Relaxed structures from a DFT study of HfCl4 adsorbed on GaN(10-10), with one F on each top Ga and one H on each top N

They can include metastable forms and reference structures, such as a clean host or a free molecule. Learned potentials proposed many of the starting structures, and made any amorphous part.

A slab (Cl4F12Ga48H12HfN48), relaxed in r2SCAN+rVV10 with the first 60 atoms held:
125
Lattice="10.8451 0 0 -4.9375 9.0948 0 0 0 33" pbc="T T F"
F 1.775 0.061 5
F 4.566 1.577 5.001
F 7.358 3.093 5.001
F -0.695 4.609 5
F 2.098 6.124 5
F 4.889 7.641 5
H 8.356 1.256 5.646
H 0.303 2.772 5.646
H 3.095 4.287 5.646
H 5.887 5.803 5.646
H -2.166 7.319 5.646
H 0.626 8.835 5.646
Ga 1.409 0.735 6.594
N 8.537 0.923 6.599
Ga 4.201 2.25 6.594
N 0.484 2.439 6.599
Ga 6.993 3.766 6.594
N 3.276 3.954 6.599
Ga -1.06 5.282 6.594
N 6.068 5.47 6.599
Ga 1.732 6.798 6.594
N -1.985 6.986 6.599
Ga 4.524 8.314 6.594
N 0.807 8.502 6.599
Ga 6.811 0.772 7.478
N 3.098 0.953 7.52
Ga -1.242 2.288 7.478
N 5.89 2.469 7.52
Ga 1.55 3.803 7.478
N -2.163 3.984 7.52
Ga 4.343 5.319 7.478
N 0.629 5.5 7.52
Ga -3.711 6.835 7.478
N 3.421 7.016 7.52
Ga -0.918 8.351 7.478
N -4.632 8.532 7.52
Ga 0 0 9.345
N 7.122 0.199 9.311
Ga 2.792 1.516 9.345
N -0.931 1.714 9.311
Ga 5.585 3.031 9.345
N 1.862 3.23 9.311
Ga -2.469 4.547 9.345
N 4.654 4.746 9.312
Ga 0.324 6.063 9.345
N -3.399 6.262 9.311
Ga 3.116 7.579 9.345
N -0.607 7.777 9.311
Ga 5.423 0 10.237
Ga 8.214 1.516 10.238
Ga 0.162 3.032 10.237
Ga 2.954 4.548 10.237
Ga 5.746 6.063 10.238
Ga -2.307 7.579 10.237
N 1.7 0.198 10.264
N 4.492 1.714 10.264
N 7.284 3.23 10.265
N -0.769 4.745 10.264
N 2.023 6.261 10.264
N 4.816 7.777 10.264
Ga 1.397 0.76 12.095
N 8.519 0.956 12.069
Ga 4.189 2.272 12.097
N 0.466 2.472 12.068
Ga 6.98 3.791 12.097
N 3.258 3.985 12.068
Ga -1.072 5.304 12.097
N 6.05 5.504 12.071
Ga 1.717 6.821 12.095
N -2.001 7.017 12.068
Ga 4.511 8.338 12.097
N 0.789 8.535 12.068
Ga 6.817 0.759 12.986
N 3.097 0.955 13.02
Ga -1.235 2.276 12.986
N 5.889 2.475 13.025
Ga 1.558 3.79 12.989
N 8.677 3.988 13.025
Ga 4.345 5.303 12.981
N 0.628 5.502 13.02
Ga -3.699 6.825 12.981
N 3.418 7.017 13.02
Ga -0.911 8.337 12.989
N -4.631 8.535 13.02
N 7.119 0.197 14.808
N -0.927 1.716 14.808
N 1.871 3.226 14.808
N 4.659 4.742 14.815
N 7.447 6.255 14.814
N -0.609 7.768 14.808
Ga 0 0.029 14.851
Ga 2.789 1.53 14.856
Ga 5.579 3.039 14.862
Ga -2.472 4.556 14.862
Ga 0.313 6.073 14.856
Ga 3.091 7.595 14.852
Ga 5.732 6.09 15.647
N 1.727 0.162 15.73
Ga 8.23 1.487 15.737
N 4.516 1.671 15.724
Ga 0.18 3.007 15.737
N 7.301 3.199 15.748
N -0.746 4.702 15.725
N 2.039 6.219 15.73
N 4.819 7.77 15.704
Ga 0.496 9.066 15.737
Ga 2.966 4.521 15.752
Ga -2.291 7.555 15.752
H 1.533 0.479 16.687
H 4.327 2.009 16.675
H 7.151 3.476 16.725
H -0.926 5.044 16.675
H 1.879 6.554 16.687
H 4.658 8.067 16.674
F 8.59 0.824 17.33
F 0.566 2.342 17.325
F 3.416 3.732 17.275
F -1.874 6.747 17.276
F 0.843 8.38 17.325
F 6.023 5.554 17.369
Cl 3.456 6.407 18.813
Cl -4.142 8.171 18.812
Hf 5.692 6.162 19.48
Cl 6.813 4.1 19.688
Cl 5.455 6.603 21.729
